Relaxed point defects in LaAl3O6 (C2/c)

Each is one defect in a periodic cell, named by the atoms that it adds and removes. Nearby atoms may have rearranged, and its site needn't be the most stable one. Unless it was free, the lattice is the bulk crystal's, which may come from another functional.

One O vacancy (Al24La8O47, charge +2), loosely relaxed in r2SCAN:
79
Lattice="-10.7852 0 0.0191 -3.0136 8.8872 5.4528 3.0136 8.8872 -5.4528" pbc="T T T"
O -7.153 8.15 -4.613
Al -0.632 8.353 -4.463
Al 2.285 7.135 -4.161
La 2.075 10.382 -4.168
Al -5.602 8.169 -3.76
O 0.947 8.187 -3.702
O -1.7 8.201 -3.001
O -4.719 6.929 -2.901
O 0.39 11.366 -2.847
O -2.743 10.705 -2.656
O -8.142 6.414 -2.63
O -0.637 5.049 -2.404
O -5.945 9.34 -2.444
Al -7.48 5.009 -1.892
Al -2.113 9.375 -1.733
O -8.631 9.629 -1.718
O -3.391 13.931 -1.695
La -4.828 2.881 -1.521
O -3.208 5.105 -1.529
Al -4.583 6.184 -1.35
La -9.928 7.315 -1.294
Al -10.001 10.647 -1.329
La -4.492 11.578 -1.318
Al -4.666 15.065 -1.269
O -5.971 5.193 -1.014
Al -7.036 9.346 -1.009
Al -1.784 13.79 -0.963
O -0.568 9.603 -0.914
Al -1.582 4.929 -0.822
Al -7.708 15.169 -0.8
O -6.18 14.36 -0.739
O -8.582 4.772 -0.579
O -3.33 9.55 -0.398
O -3.377 0.654 -0.301
O -6.388 10.755 -0.202
O -6.932 2.055 -0.093
O -1.227 15.218 -0.143
O -0.858 6.306 -0.031
O -4.417 7.033 0.123
O -9.73 11.608 0.056
O -9.032 14.464 0.065
O -7.475 16.87 0.075
O -9.817 2.388 0.209
O -4.158 15.799 0.199
Al -8.404 3.337 0.336
O -7.471 8.226 0.341
O -2.064 12.62 0.344
O -1.922 3.791 0.485
O -4.725 3.581 0.845
Al -3.735 8.415 0.905
O -4.737 12.536 0.979
Al -9.101 12.964 0.952
O -10.101 8.196 1.074
Al -6.194 11.603 1.275
Al -6.085 2.668 1.379
La -6.146 6.081 1.398
La -11.483 10.584 1.395
Al -11.486 7.201 1.464
O -2.15 8.181 1.613
O -7.489 12.708 1.649
Al -3.211 3.863 1.74
La -5.706 14.855 1.697
O -7.512 3.645 1.797
Al -8.528 8.406 1.822
Al -3.173 12.763 1.77
O -4.808 8.254 2.399
O -10.099 12.631 2.421
O -2.541 11.417 2.628
O -7.825 7.092 2.727
O -6.073 10.734 2.759
O -3.768 5.046 2.982
O -11.339 6.561 3.066
O -8.997 9.589 3.125
Al -5.373 9.427 3.658
O -11.759 9.585 3.683
La -2.716 7.314 3.839
Al -2.355 10.554 4.084
Al -10.204 9.394 4.428
O -3.788 9.628 4.406

One O vacancy (Al24La8O47), loosely relaxed in r2SCAN:
79
Lattice="-10.7852 0 0.0191 -3.0136 8.8872 5.4528 3.0136 8.8872 -5.4528" pbc="T T T"
Al -0.718 8.359 -4.502
O -7.145 8.195 -4.443
Al 2.254 7.188 -4.106
La 2.221 10.539 -4.07
O 0.852 8.159 -3.709
Al -5.566 8.364 -3.669
O -1.847 8.262 -3.085
O -4.928 6.978 -2.827
O 0.436 11.406 -2.818
O -8.243 6.347 -2.62
O -2.83 10.812 -2.588
O -0.598 5.112 -2.385
O -5.94 9.517 -2.361
Al -7.598 4.957 -1.785
Al -2.214 9.404 -1.76
Al -7.623 13.807 -1.808
O -3.277 5.155 -1.723
O -8.645 9.592 -1.723
O -3.256 14.022 -1.737
La -4.634 2.815 -1.364
La 0.719 7.212 -1.385
La -4.651 11.677 -1.375
Al -4.653 15.013 -1.366
Al -4.646 6.171 -1.338
Al 0.736 10.563 -1.34
Al -9.949 1.935 -1.164
Al -1.704 4.959 -0.951
O -6.046 5.185 -0.966
O -0.65 9.572 -0.966
Al -1.669 13.875 -0.955
O -6.04 13.999 -1.029
Al -7.067 9.403 -0.942
O -8.766 4.988 -0.413
O -8.727 13.908 -0.37
O -3.298 0.638 -0.329
O -3.344 9.52 -0.342
O -1.046 15.303 -0.16
O -6.375 1.868 -0.091
O -1.077 6.351 -0.116
O -6.44 10.801 -0.107
O -4.382 15.855 0.109
O -4.347 6.982 0.153
O -9.741 11.365 0.163
O -2.082 3.799 0.358
O -7.414 8.249 0.37
O -2.029 12.75 0.382
O -7.468 17.116 0.351
Al -9.16 3.766 0.837
O -4.773 3.738 0.995
O -10.117 8.124 0.976
Al -3.691 8.378 0.979
O -4.735 12.607 0.983
Al -9.095 12.778 0.952
Al -6.147 2.722 1.377
La -6.139 6.058 1.384
Al -11.523 7.169 1.369
La -11.555 10.531 1.44
Al -6.129 11.622 1.369
La -6.171 14.95 1.366
O -7.591 3.657 1.7
O -2.095 8.207 1.737
O -7.519 12.617 1.739
Al -3.2 3.918 1.784
Al -8.561 8.35 1.771
Al -3.171 12.836 1.785
O -10.283 3.746 2.305
O -10.195 12.687 2.389
O -4.737 8.3 2.452
O -7.923 6.964 2.614
O -2.488 11.511 2.69
O -11.265 6.344 2.852
O -5.844 10.823 2.861
O -3.577 5.084 3.069
O -8.978 9.492 3.078
Al -5.156 9.474 3.726
O -11.659 9.7 3.817
La -13.032 7.334 4.103
Al -10.068 9.395 4.517
O -3.606 9.775 4.533

One O vacancy (Al24La8O47, charge +1, atomic moments summing to 0.3 μB), loosely relaxed in r2SCAN:
79
Lattice="-10.7852 0 0.0191 -3.0136 8.8872 5.4528 3.0136 8.8872 -5.4528" pbc="T T T"
Al -0.736 8.278 -4.489
O -7.198 8.248 -4.411
La 1.953 10.367 -4.27
Al -8.524 7.157 -4.037
O 0.82 8.078 -3.665
Al -5.593 8.407 -3.658
O -1.893 8.229 -3.116
O -4.974 6.969 -2.883
O 0.402 11.42 -2.885
O -8.158 6.4 -2.555
O -2.761 10.805 -2.558
O -0.461 5.098 -2.327
O -5.843 9.52 -2.299
Al -7.521 4.973 -1.813
O -3.198 5.228 -1.804
Al -2.152 9.37 -1.779
O -8.597 9.677 -1.821
O -3.218 14.072 -1.805
Al -7.664 13.857 -1.609
Al -4.605 6.182 -1.405
Al 0.779 10.619 -1.408
Al -4.655 14.99 -1.425
La -4.584 2.851 -1.277
La -9.942 7.274 -1.26
La -4.494 11.625 -1.209
O -6.015 13.932 -1.059
Al -1.655 5.004 -0.974
O -5.951 5.127 -1.031
Al -7.058 9.451 -0.97
O -0.557 9.541 -1.038
Al -1.669 13.88 -0.972
O -8.591 5.051 -0.374
O -3.186 0.591 -0.262
O -3.214 9.521 -0.296
O -8.681 14.063 -0.168
O -6.421 1.949 -0.065
O -0.991 6.351 -0.086
O -6.396 10.793 -0.062
O -1.025 15.251 -0.097
O -4.421 15.848 0.047
O -4.333 6.997 0.077
O -9.764 11.468 0.081
O -9.939 2.573 0.172
O -2.152 3.838 0.308
O -7.551 8.282 0.308
O -2.137 12.717 0.311
O -7.536 17.168 0.323
Al -8.978 3.852 0.792
Al -3.698 8.349 0.967
Al -9.125 12.794 1.014
O -4.821 3.812 1.062
O -10.194 8.213 1.096
O -4.791 12.662 1.066
La -6.14 6.138 1.315
La -0.8 10.529 1.296
La -6.219 14.979 1.32
Al -6.151 2.736 1.44
Al -11.551 7.162 1.424
Al -6.159 11.623 1.423
O -7.64 3.6 1.847
Al -3.211 3.974 1.785
O -2.165 8.128 1.815
Al -8.587 8.392 1.806
O -7.571 12.573 1.81
Al -3.188 12.856 1.793
O -4.921 8.246 2.302
O -10.292 12.68 2.362
O -7.98 6.939 2.56
O -2.57 11.43 2.582
O -11.263 6.249 2.857
O -5.852 10.804 2.903
O -3.495 5.102 3.122
O -8.879 9.512 3.158
Al -5.227 9.364 3.639
O -11.619 9.722 3.723
Al -2.276 10.63 4.068
La -13.012 7.281 4.17
O -3.615 9.534 4.352
Al -10.064 9.456 4.517

One O vacancy (Al24La8O47, charge -2), loosely relaxed in r2SCAN:
79
Lattice="-10.7852 0 0.0191 -3.0136 8.8872 5.4528 3.0136 8.8872 -5.4528" pbc="T T T"
Al -0.799 8.286 -4.463
O -7.218 8.282 -4.356
Al 2.193 7.21 -4.137
La -8.432 10.579 -4.027
O 0.757 8.052 -3.639
Al -5.615 8.414 -3.632
O -1.929 8.377 -3.105
O 0.353 11.255 -2.995
O -8.18 6.313 -2.721
O -4.832 7.167 -2.726
O -2.845 10.888 -2.481
Al -7.34 13.499 -2.468
O -6 9.605 -2.361
O -0.387 4.973 -2.271
O -0.479 13.832 -2.283
Al -7.449 4.994 -1.875
O -3.164 5.18 -1.855
O -3.229 14.065 -1.777
Al -2.195 9.431 -1.734
O -8.679 9.593 -1.686
La -4.677 2.813 -1.355
Al -4.478 6.207 -1.354
Al 0.743 10.665 -1.419
La -4.75 11.7 -1.373
Al -4.637 15.017 -1.366
La -9.893 7.228 -1.272
O -6.043 13.966 -1.211
O -5.857 5.153 -1.131
Al -1.631 4.997 -0.988
O -0.605 9.616 -0.97
Al -1.669 13.896 -0.961
Al -7.101 9.436 -0.918
O -8.411 5.214 -0.423
O -3.25 9.449 -0.271
O -1.09 6.471 -0.212
O -1.099 15.379 -0.22
O -6.351 1.817 -0.01
O -9.731 2.695 0.038
O -6.259 10.573 0.081
O -9.844 11.557 0.062
O -4.319 6.907 0.205
O -4.529 15.774 0.173
O -7.586 8.206 0.305
O -7.612 17.146 0.3
O -2.05 3.92 0.378
O -2.032 12.811 0.4
O -8.896 14.408 0.371
Al -9.071 4.153 0.828
O -4.762 3.752 0.992
Al -3.695 8.323 1.04
O -4.77 12.651 0.998
Al -9.168 12.824 1.046
O -10.205 8.115 1.121
La -6.544 14.859 1.124
La -6.263 6.042 1.26
La -0.78 10.458 1.327
Al -6.109 2.722 1.432
Al -0.79 7.043 1.389
Al -6.068 11.569 1.455
O -7.526 3.702 1.683
O -7.546 12.476 1.695
Al -3.175 3.899 1.782
Al -8.606 8.361 1.812
Al -3.176 12.813 1.776
O -2.146 8.062 1.853
O -4.894 8.346 2.36
O -2.619 11.314 2.504
O -10.201 12.528 2.496
O -7.844 7.076 2.671
O -11.363 6.096 2.848
O -5.799 10.888 3.005
O -8.986 9.55 3.086
Al -5.219 9.398 3.745
O -11.659 9.673 3.727
Al -2.292 10.643 4.061
La -12.844 7.152 4.287
Al -10.107 9.447 4.512
O -3.66 9.667 4.528
O -6.396 9.374 5.093

One O vacancy (Al24La8O47, charge -1, atomic moments summing to 0.3 μB), loosely relaxed in r2SCAN:
79
Lattice="-10.7852 0 0.0191 -3.0136 8.8872 5.4528 3.0136 8.8872 -5.4528" pbc="T T T"
Al -0.778 8.27 -4.476
O -7.215 8.272 -4.349
Al 2.221 7.176 -4.108
La 2.179 10.484 -4.15
O 0.798 8.08 -3.661
Al -5.61 8.441 -3.627
O -1.876 8.309 -3.082
O 0.339 11.304 -2.961
O -8.202 6.315 -2.658
O -4.849 7.166 -2.732
O -2.776 10.851 -2.509
Al -7.32 13.571 -2.447
O -0.405 5.005 -2.282
O -5.959 9.619 -2.34
O -0.473 13.883 -2.299
Al -7.499 4.979 -1.812
O -3.191 5.177 -1.842
O -3.223 14.059 -1.774
Al -2.166 9.397 -1.739
O -8.663 9.65 -1.718
La -4.663 2.851 -1.36
Al -4.508 6.211 -1.355
Al 0.736 10.676 -1.407
Al -4.655 14.983 -1.382
La -9.937 7.247 -1.278
La -4.623 11.64 -1.304
O -6.053 13.915 -1.194
O -5.904 5.181 -1.086
Al -1.647 4.995 -0.992
O -0.592 9.612 -0.951
Al -1.659 13.89 -0.96
Al -7.096 9.443 -0.934
O -8.505 5.132 -0.366
O -3.28 9.467 -0.31
O -1.076 6.44 -0.181
O -1.075 15.346 -0.186
O -6.336 1.837 -0.032
O -6.317 10.652 0.033
O -9.829 11.604 0.046
O -9.809 2.615 0.088
O -4.528 15.794 0.13
O -4.289 6.906 0.197
O -7.575 8.219 0.295
O -8.879 14.426 0.338
O -7.594 17.16 0.316
O -2.067 3.888 0.356
O -2.05 12.778 0.379
Al -9.058 4.004 0.875
O -4.769 3.778 0.996
Al -3.704 8.342 1.018
O -4.764 12.647 1.009
O -10.2 8.14 1.096
Al -9.17 12.864 1.057
La -6.528 14.882 1.142
La -6.213 6.062 1.298
Al -6.09 2.711 1.428
Al -0.81 7.116 1.379
La -11.524 10.514 1.379
Al -6.096 11.597 1.441
O -7.533 3.638 1.735
O -7.557 12.517 1.714
Al -3.181 3.931 1.777
O -2.16 8.12 1.845
Al -8.601 8.357 1.799
Al -3.175 12.821 1.785
O -4.946 8.317 2.312
O -2.594 11.34 2.524
O -10.216 12.557 2.5
O -7.913 7.002 2.63
O -11.307 6.147 2.81
O -5.82 10.87 2.973
O -8.956 9.534 3.09
Al -5.235 9.38 3.697
O -11.631 9.683 3.729
Al -2.287 10.613 4.056
La -12.831 7.152 4.284
Al -10.079 9.44 4.513
O -3.65 9.593 4.454
O -6.33 9.404 5.125

One interstitial Na atom (Al24La8NaO48, charge +1), loosely relaxed in r2SCAN:
81
Lattice="-10.7852 0 0.0191 -3.0136 8.8872 5.4528 3.0136 8.8872 -5.4528" pbc="T T T"
Al -0.736 8.308 -4.435
O -7.199 8.255 -4.306
La 2.079 10.379 -4.269
Al -8.514 7.148 -3.981
O 0.833 8.084 -3.633
Al -5.594 8.471 -3.595
O -1.832 8.217 -3.028
O 0.465 11.39 -2.893
O -4.902 7.122 -2.746
O -8.195 6.364 -2.495
O -2.752 10.77 -2.517
O -0.437 5.052 -2.257
O -5.889 9.604 -2.258
O -0.382 13.922 -2.238
O -3.203 5.198 -1.838
O -3.138 14.171 -1.805
Al -7.559 4.935 -1.741
Al -2.205 9.325 -1.716
O -8.611 9.712 -1.714
Al -4.569 6.177 -1.368
Al 0.714 10.611 -1.38
La 0.724 7.205 -1.326
Al -4.564 14.996 -1.325
La -4.446 2.858 -1.198
La -4.513 11.586 -1.221
Na -7.925 12.435 -1.233
O -5.936 5.112 -1.056
O -5.967 13.928 -1.083
Al -1.684 5.009 -0.956
O -0.631 9.597 -0.951
Al -7.073 9.414 -0.902
Al -1.618 13.875 -0.93
O -8.572 4.984 -0.291
O -3.348 9.446 -0.302
O -3.176 0.602 -0.233
O -6.29 1.876 -0.059
O -1.11 6.402 -0.06
O -6.494 10.846 -0.061
O -9.773 11.636 0.018
O -1.009 15.229 -0.031
O -9.752 2.334 0.108
O -4.497 15.925 0.082
O -4.318 6.868 0.183
O -2.194 3.814 0.284
O -2.173 12.715 0.335
O -8.766 14.312 0.272
O -7.496 8.221 0.386
O -7.579 17.204 0.356
Al -8.996 3.707 0.832
O -10.2 8.229 1.011
Al -3.783 8.304 1.027
O -4.784 3.806 1.126
O -4.825 12.654 1.07
Al -9.21 12.872 1.167
La -6.477 14.939 1.206
La -6.197 6 1.259
La -0.809 10.627 1.317
Al -0.86 7.297 1.392
Al -6.084 2.673 1.452
Al -6.176 11.602 1.462
O -7.529 3.575 1.819
Al -3.162 3.962 1.826
Al -8.623 8.321 1.787
Al -3.234 12.82 1.833
O -2.251 8.193 1.877
O -7.63 12.48 1.869
O -10.173 4.063 2.073
O -5.059 8.196 2.313
O -8.309 6.662 2.531
O -10.399 12.608 2.452
O -2.62 11.365 2.585
Al -9.738 5.531 2.852
O -11.144 6.494 2.872
O -5.783 10.788 2.923
O -8.786 9.331 3.204
O -11.52 9.682 3.621
Al -5.215 9.316 3.672
Al -2.24 10.473 4.01
La -12.825 7.125 4.343
O -3.593 9.421 4.365
Al -10.016 9.425 4.513

One interstitial Na atom (Al24La8NaO48, charge -1), loosely relaxed in r2SCAN:
81
Lattice="-10.7852 0 0.0191 -3.0136 8.8872 5.4528 3.0136 8.8872 -5.4528" pbc="T T T"
O -7.152 8.129 -4.386
Al -0.572 8.241 -4.414
La 2.058 10.284 -4.208
Al -8.338 6.816 -4.089
O 1.018 8 -3.672
Al -5.57 8.352 -3.635
O -1.624 8.186 -2.932
O 0.327 11.276 -2.921
O -4.717 7.157 -2.702
O -8.398 6.159 -2.473
O -2.73 10.742 -2.522
O -5.999 9.509 -2.353
O -0.52 5.028 -2.266
O -0.446 13.867 -2.332
Al -7.309 14.217 -1.971
O -3.25 5.122 -1.76
O -3.17 14.052 -1.849
Al -2.189 9.328 -1.677
Al -7.651 4.867 -1.594
O -8.668 9.792 -1.606
La -5.001 2.918 -1.494
La 0.657 7.256 -1.434
Al -4.552 6.194 -1.303
Al 0.597 10.673 -1.332
Al -4.492 15.051 -1.33
La -4.43 11.652 -1.186
O -6.008 5.263 -1.052
Na -7.905 11.942 -1.143
Al -1.631 13.909 -0.978
O -5.848 14.004 -1.013
Al -1.702 4.963 -0.903
Al -7.062 9.368 -0.929
O -0.701 9.662 -0.814
O -8.467 14.074 -0.671
O -3.439 9.403 -0.379
O -1.209 15.446 -0.281
O -3.193 0.539 -0.21
O -8.56 5.062 -0.064
O -1.117 6.41 -0.091
O -6.397 10.766 -0.073
O -6.328 1.688 0.019
O -9.871 11.769 0.022
O -9.855 2.496 0.187
O -4.319 15.797 0.201
O -4.293 6.851 0.257
O -2.194 12.821 0.336
O -2.065 3.821 0.39
O -7.448 8.212 0.355
O -7.487 17.018 0.361
Al -9.305 13.38 0.761
O -10.115 8.265 0.876
O -4.831 3.738 0.984
Al -9.095 3.803 1.05
Al -3.762 8.339 1.017
O -4.812 12.581 1.138
La -6.249 6.036 1.285
Al -0.764 7.348 1.305
La -6.216 14.933 1.328
Al -6.1 2.614 1.441
Al -6.266 11.645 1.416
La -11.278 10.625 1.618
O -7.681 12.712 1.555
Al -3.222 3.872 1.75
O -2.186 8.218 1.797
Al -8.596 8.329 1.765
Al -3.195 12.814 1.833
O -7.566 3.464 1.871
O -4.973 8.339 2.324
O -10.243 4.012 2.358
O -2.48 11.42 2.594
O -7.936 7.004 2.682
O -10.972 6.764 2.829
O -6.138 10.789 2.905
O -9.076 9.491 3.042
O -10.333 12.214 3.099
Al -5.312 9.429 3.679
O -11.694 9.561 3.857
Al -2.278 10.608 4.098
La -12.939 7.217 4.166
O -3.695 9.64 4.369
Al -10.098 9.315 4.546

One interstitial Na atom (Al24La8NaO48, atomic moments summing to 0.4 μB), loosely relaxed in r2SCAN:
81
Lattice="-10.7852 0 0.0191 -3.0136 8.8872 5.4528 3.0136 8.8872 -5.4528" pbc="T T T"
Al -0.752 8.32 -4.376
O -7.186 8.239 -4.332
La 2 10.343 -4.288
Al -8.497 7.136 -3.982
O 0.842 8.058 -3.629
Al -5.58 8.426 -3.601
O -1.838 8.283 -2.978
O -4.911 7.049 -2.779
O 0.508 11.439 -2.829
O -8.155 6.376 -2.491
O -2.749 10.873 -2.518
O -0.459 5.038 -2.27
O -5.869 9.564 -2.277
O -0.415 13.949 -2.26
O -3.207 5.136 -1.83
O -3.165 14.083 -1.775
Al -7.563 4.939 -1.707
Al -2.201 9.43 -1.717
O -8.62 9.668 -1.722
Al -4.568 6.136 -1.381
Al -4.431 15.232 -1.357
La -10.028 7.177 -1.313
Al 0.74 10.598 -1.345
Na -8.015 12.526 -1.273
La -4.441 2.794 -1.186
La -4.525 11.734 -1.244
O -5.869 14.058 -1.083
O -5.961 5.138 -0.988
Al -1.682 4.99 -0.949
Al -7.054 9.439 -0.934
O -0.634 9.633 -0.929
Al -1.632 13.853 -0.916
O -8.694 4.957 -0.361
O -3.326 9.541 -0.32
O -3.232 0.682 -0.116
O -6.32 1.884 -0.057
O -6.527 10.915 -0.138
O -1.069 6.36 -0.047
O -0.982 15.18 -0.01
O -9.873 2.353 0.094
O -4.19 6.886 0.111
O -9.754 11.606 0.06
O -8.763 14.269 0.242
O -4.459 15.848 0.243
O -2.172 3.799 0.304
O -7.433 8.284 0.399
O -2.179 12.696 0.356
O -7.56 17.182 0.354
Al -9.059 3.711 0.811
Al -3.672 8.342 0.938
O -10.158 8.226 0.972
O -4.769 3.816 1.111
O -4.854 12.597 1.11
Al -9.201 12.857 1.188
La -6.435 14.874 1.193
Al -6.11 2.73 1.43
La -6.049 6.149 1.355
Al -0.794 7.282 1.382
La -0.804 10.602 1.36
Al -6.205 11.523 1.452
O -7.574 3.589 1.768
Al -3.161 3.958 1.828
O -2.156 8.234 1.814
Al -8.591 8.333 1.777
Al -3.254 12.792 1.836
O -7.629 12.449 1.89
O -10.156 4.079 2.117
O -4.913 8.205 2.177
O -8.31 6.661 2.443
O -10.387 12.617 2.478
O -2.658 11.332 2.585
Al -9.681 5.557 2.863
O -11.12 6.494 2.883
O -5.906 10.614 2.883
O -8.874 9.343 3.185
Al -5.364 9.108 3.663
O -11.597 9.661 3.683
Al -2.347 10.429 4.018
La -12.848 7.122 4.345
O -3.702 9.362 4.356
Al -10.06 9.434 4.525

One interstitial H atom (Al24HLa8O48, charge +1), loosely relaxed in r2SCAN:
81
Lattice="-10.7852 0 0.0191 -3.0136 8.8872 5.4528 3.0136 8.8872 -5.4528" pbc="T T T"
O -7.115 8.053 -4.498
Al -0.681 8.314 -4.509
Al 2.265 7.073 -4.123
La -8.308 10.273 -3.961
O 0.919 8.133 -3.731
Al -5.551 8.283 -3.69
O -1.803 8.223 -3.094
O 0.583 11.33 -2.946
O -4.892 6.946 -2.795
O -8.197 6.306 -2.613
O -2.765 10.805 -2.622
O -6.073 9.481 -2.465
O -0.492 5.114 -2.377
O -0.562 13.855 -2.354
Al -7.572 4.926 -1.764
Al -2.19 9.372 -1.797
Al -7.621 13.918 -1.815
O -3.251 14.008 -1.762
O -3.218 5.077 -1.695
O -8.647 9.557 -1.629
La -4.783 2.716 -1.472
Al 0.746 10.598 -1.394
Al -4.635 15.004 -1.365
Al -4.604 6.09 -1.333
La -9.931 7.281 -1.33
La -4.487 11.684 -1.289
O -6.007 5.111 -0.97
Al -1.62 5.11 -1.007
O -0.642 9.623 -0.991
Al -1.693 13.793 -0.964
O -6.033 13.995 -1.049
Al -7.032 9.384 -0.92
O -8.692 5.046 -0.352
O -3.383 9.48 -0.428
O -8.72 14.007 -0.377
O -1.035 6.516 -0.19
O -6.508 1.899 -0.115
O -6.341 10.766 -0.124
O -1.074 15.187 -0.15
O -4.321 6.923 0.144
O -9.773 11.48 0.068
O -4.325 15.779 0.135
O -9.707 2.469 0.158
O -2.102 12.642 0.33
O -7.402 8.23 0.387
O -7.423 17.087 0.369
O -1.814 4.102 0.557
O -4.668 3.618 0.904
Al -9.079 3.898 0.938
Al -3.724 8.366 0.927
Al -9.095 12.838 0.912
O -10.11 8.227 0.992
O -4.748 12.637 1.023
H -0.965 4.163 1.138
Al -6.126 2.711 1.346
Al -0.744 7.275 1.327
La -6.158 14.949 1.332
La -6.158 6.089 1.354
La -11.51 10.561 1.394
Al -6.123 11.613 1.36
O -2.142 8.25 1.695
O -7.522 12.613 1.681
O -7.534 3.69 1.771
Al -3.194 3.842 1.817
Al -8.552 8.367 1.796
Al -3.171 12.817 1.792
O -10.398 3.964 2.193
O -4.806 8.245 2.385
O -10.174 12.666 2.38
O -7.932 6.972 2.629
O -2.524 11.441 2.637
O -11.276 6.435 2.824
O -5.881 10.785 2.844
O -8.974 9.513 3.097
Al -5.237 9.397 3.691
O -11.676 9.555 3.729
La -2.338 7.246 4.012
Al -13.047 10.576 4.113
Al -10.112 9.365 4.519
O -3.662 9.598 4.49
O -6.385 9.451 5.072

One interstitial H atom (Al24HLa8O48, charge -1), loosely relaxed in r2SCAN:
81
Lattice="-10.7852 0 0.0191 -3.0136 8.8872 5.4528 3.0136 8.8872 -5.4528" pbc="T T T"
Al -0.728 8.389 -4.548
O -7.242 8.154 -4.397
Al 2.161 7.059 -4.092
La 2.219 10.473 -4.129
O 0.838 8.18 -3.774
Al -5.624 8.305 -3.693
O -1.815 8.177 -3.074
O -4.948 6.874 -2.928
O 0.427 11.377 -2.797
O -2.826 10.721 -2.674
O -8.231 6.438 -2.508
O -5.835 9.419 -2.349
O -0.803 5.07 -2.222
Al -2.171 9.373 -1.799
O -8.53 9.678 -1.761
Al -7.622 13.855 -1.759
Al -7.65 4.992 -1.734
O -3.413 5.074 -1.643
O -3.29 14.136 -1.64
La 0.544 7.071 -1.467
La -4.695 2.762 -1.427
Al -4.751 6.162 -1.371
Al -4.747 15.078 -1.402
Al -9.973 10.533 -1.33
La -4.413 11.757 -1.248
O -0.581 9.505 -1.058
Al -6.972 9.429 -0.962
Al -1.665 13.826 -0.994
O -6.123 5.211 -0.883
O -6.059 14.022 -0.945
Al -1.853 4.919 -0.829
O -3.276 0.667 -0.367
O -8.852 4.98 -0.394
O -8.797 13.89 -0.405
O -3.199 9.543 -0.304
O -6.473 1.844 -0.152
O -6.273 10.834 -0.158
O -0.88 15.161 -0.187
O -1.2 6.3 0.005
O -4.555 16.038 0.003
O -4.361 7.048 0.05
O -2.098 12.459 0.079
O -9.69 2.444 0.216
O -9.77 11.345 0.178
O -7.654 17.114 0.233
O -2.13 3.686 0.381
O -7.355 8.347 0.39
O -4.804 3.62 0.915
O -10.123 8.076 0.888
Al -9.122 12.786 0.944
Al -9.13 3.906 0.997
Al -3.682 8.362 0.958
O -4.704 12.701 1.045
La -0.934 10.551 1.228
Al -6.214 2.671 1.322
Al -6.09 11.651 1.337
Al -11.519 7.176 1.418
H -2.451 14.538 1.448
La -6.056 14.908 1.439
La -6.013 6.071 1.464
Al -8.567 8.312 1.695
O -7.519 12.598 1.68
O -7.538 3.719 1.776
Al -3.268 3.807 1.762
O -2.124 8.188 1.77
Al -3.105 13.085 1.781
O -10.311 3.883 2.339
O -4.817 8.271 2.367
O -10.196 12.788 2.384
O -7.98 6.86 2.489
O -2.418 11.706 2.647
O -5.855 10.821 2.818
O -3.748 5.049 2.919
O -11.173 6.46 2.942
O -8.937 9.401 3.066
O -11.651 9.71 3.617
Al -5.187 9.452 3.651
Al -12.993 10.743 4.08
La -12.931 7.388 4.214
Al -10.118 9.372 4.422
O -3.595 9.702 4.364

One interstitial H atom (Al24HLa8O48, atomic moments summing to 0.6 μB), loosely relaxed in r2SCAN:
81
Lattice="-10.7852 0 0.0191 -3.0136 8.8872 5.4528 3.0136 8.8872 -5.4528" pbc="T T T"
O -4.421 8.286 -5.064
Al -0.694 8.37 -4.467
O -7.12 8.21 -4.424
La -8.491 10.57 -4.054
Al -8.509 7.213 -4.047
O 0.877 8.186 -3.678
Al -5.546 8.399 -3.647
O -1.819 8.266 -3.049
O -4.922 7.008 -2.802
O 0.494 11.44 -2.822
O -8.198 6.401 -2.566
O -2.819 10.816 -2.575
O -0.506 5.073 -2.337
O -5.925 9.553 -2.34
Al -7.571 5.002 -1.736
O -3.223 5.192 -1.735
Al -2.185 9.418 -1.743
O -8.611 9.622 -1.689
Al -7.613 13.842 -1.726
O -3.23 14.059 -1.709
La -4.611 2.826 -1.322
Al -4.61 6.18 -1.332
La -10.008 7.255 -1.315
Al -10.007 10.615 -1.324
La -4.592 11.691 -1.306
Al -4.63 15.041 -1.337
H -7.779 11.971 -1.085
O -5.995 5.178 -0.955
O -0.609 9.617 -0.967
O -6.02 14.041 -0.972
Al -1.656 4.98 -0.943
Al -7.036 9.4 -0.915
Al -1.655 13.875 -0.927
O -3.324 0.637 -0.319
O -8.688 5.106 -0.321
O -3.3 9.534 -0.316
O -8.718 14.049 -0.252
O -6.413 1.937 -0.086
O -1.028 6.37 -0.095
O -1.033 15.272 -0.089
O -6.364 10.753 -0.034
O -9.7 2.545 0.138
O -4.356 15.871 0.142
O -4.324 6.992 0.153
O -9.741 11.455 0.154
O -2.066 3.827 0.358
O -7.442 8.245 0.379
O -2.04 12.716 0.372
O -4.745 3.749 1.026
Al -9.076 3.948 0.965
O -10.136 8.179 1.034
Al -3.699 8.387 0.993
O -4.734 12.641 1.018
Al -9.104 12.84 1.012
Al -6.132 2.75 1.4
La -6.124 6.101 1.389
Al -11.524 7.18 1.41
La -11.529 10.533 1.4
Al -6.111 11.64 1.418
La -6.179 15 1.362
O -7.525 3.737 1.784
Al -3.166 3.941 1.796
O -2.126 8.182 1.769
Al -8.558 8.369 1.806
O -7.519 12.616 1.765
Al -3.157 12.822 1.796
O -10.25 3.889 2.326
O -4.828 8.288 2.407
O -10.222 12.726 2.423
O -7.926 6.972 2.635
O -2.541 11.408 2.613
O -11.255 6.364 2.897
O -5.813 10.846 2.908
O -3.541 5.09 3.109
O -8.931 9.525 3.111
Al -5.204 9.43 3.725
O -11.63 9.614 3.743
La -13.025 7.263 4.145
Al -13.023 10.606 4.12
Al -10.057 9.43 4.527
O -3.63 9.625 4.502
